Relaxed structures: In0.6875Al0.3125P/MgS on Ge(110)

Each layer is strained to the substrate's lattice, and an alloy is one quasirandom cell.

A superlattice of the two layers (Al10In22Mg32P32S32), relaxed in r2SCAN:
128
Lattice="7.9903 0 0 0 11.3 0 0 0 32.4079" pbc="T T T"
P 5.995 4.191 0.945
P 1.996 9.848 0.95
P 1.995 4.239 0.97
In 7.97 5.691 1.078
P 5.984 9.766 1.126
In 4.008 11.287 1.096
In 4.017 5.689 1.177
In 7.972 11.282 1.199
P 3.991 1.47 3.113
In 1.989 2.973 3.147
In 6 2.963 3.142
P 7.893 7.232 3.061
In 2.005 8.609 3.141
P 4.096 7.181 3.236
Al 5.993 8.594 3.173
P 0.002 1.416 3.29
In 4.018 0.022 5.174
Al 7.975 0.028 5.215
P 2.098 4.483 5.178
P 5.894 4.456 5.183
Al 4.011 5.859 5.204
In 7.978 5.863 5.174
P 6.098 9.873 5.199
P 1.9 9.959 5.286
P 7.981 1.408 7.128
P 3.999 7.273 7.125
P 4.006 1.468 7.221
In 1.992 2.947 7.191
In 6.002 2.948 7.194
P 0.002 7.331 7.226
Al 2.002 8.589 7.21
Al 5.993 8.588 7.218
P 2.009 9.851 9.199
In 4.017 0.037 9.278
In 7.971 0.035 9.273
P 6.004 4.323 9.289
P 1.992 4.351 9.287
In 7.979 5.848 9.268
In 4.013 5.853 9.268
P 5.983 9.77 9.295
P 0.003 1.38 11.447
P 3.993 1.439 11.365
In 1.991 2.944 11.382
In 6 2.937 11.397
P 4.099 7.179 11.446
P 7.893 7.238 11.355
In 2.008 8.596 11.399
Al 5.991 8.584 11.371
Al 7.973 0.042 13.406
P 2.098 4.487 13.399
P 5.889 4.452 13.432
Al 4.011 5.875 13.422
P 6.097 9.881 13.385
In 4.019 0.035 13.455
In 7.974 5.87 13.46
P 1.897 9.969 13.53
In 2 2.86 15.318
Al 6.001 8.518 15.347
P 7.982 1.364 15.351
In 5.986 2.861 15.364
P 3.995 7.231 15.363
Al 1.989 8.52 15.398
P 3.995 1.405 15.558
P 7.989 7.266 15.55
S 5.986 9.756 17.34
Mg 3.992 5.679 17.368
S 2.002 9.749 17.387
Mg 0.002 11.206 17.373
S 1.994 4.24 17.484
S 5.994 4.252 17.51
Mg 0.001 5.662 17.469
Mg 3.992 11.186 17.49
S -0.001 1.299 19.389
Mg 1.996 2.724 19.41
Mg 5.993 2.721 19.421
S 3.996 6.986 19.439
Mg 1.997 8.363 19.43
Mg 5.992 8.372 19.401
S 3.995 1.313 19.462
S 7.988 6.997 19.502
S 1.997 4.134 21.408
S 5.993 4.133 21.413
Mg 3.996 5.546 21.412
Mg 7.989 5.54 21.447
S 1.997 9.806 21.397
S 5.992 9.802 21.386
Mg 3.996 11.206 21.445
Mg 7.989 11.212 21.404
S 3.995 1.322 23.422
S 7.99 1.316 23.402
Mg 1.997 2.728 23.405
Mg 5.993 2.726 23.406
S 3.995 6.971 23.398
S 7.989 6.976 23.415
Mg 1.997 8.38 23.387
Mg 5.992 8.384 23.388
S 1.997 4.149 25.389
S 5.992 4.15 25.385
Mg 3.995 5.561 25.398
Mg 7.989 5.557 25.398
S 1.997 9.794 25.376
S 5.992 9.79 25.39
Mg 3.995 11.197 25.401
Mg 7.989 11.201 25.399
S 3.995 1.32 27.381
S 7.989 1.314 27.396
Mg 1.996 2.725 27.373
Mg 5.992 2.723 27.363
S 3.995 6.969 27.397
S 7.989 6.974 27.381
Mg 1.997 8.375 27.362
Mg 5.992 8.381 27.391
S 5.992 4.147 29.337
S 1.997 9.805 29.334
S 1.996 4.141 29.357
Mg 3.994 5.544 29.39
Mg 7.989 5.539 29.354
S 5.991 9.802 29.381
Mg 3.994 11.193 29.36
Mg 7.989 11.199 29.396
S 3.999 1.344 31.326
Mg 5.994 2.748 31.331
S 7.982 7.021 31.294
Mg 1.999 8.405 31.328
S 7.983 1.328 31.395
Mg 1.993 2.753 31.37
S 4.001 7.006 31.362
Mg 5.99 8.428 31.405
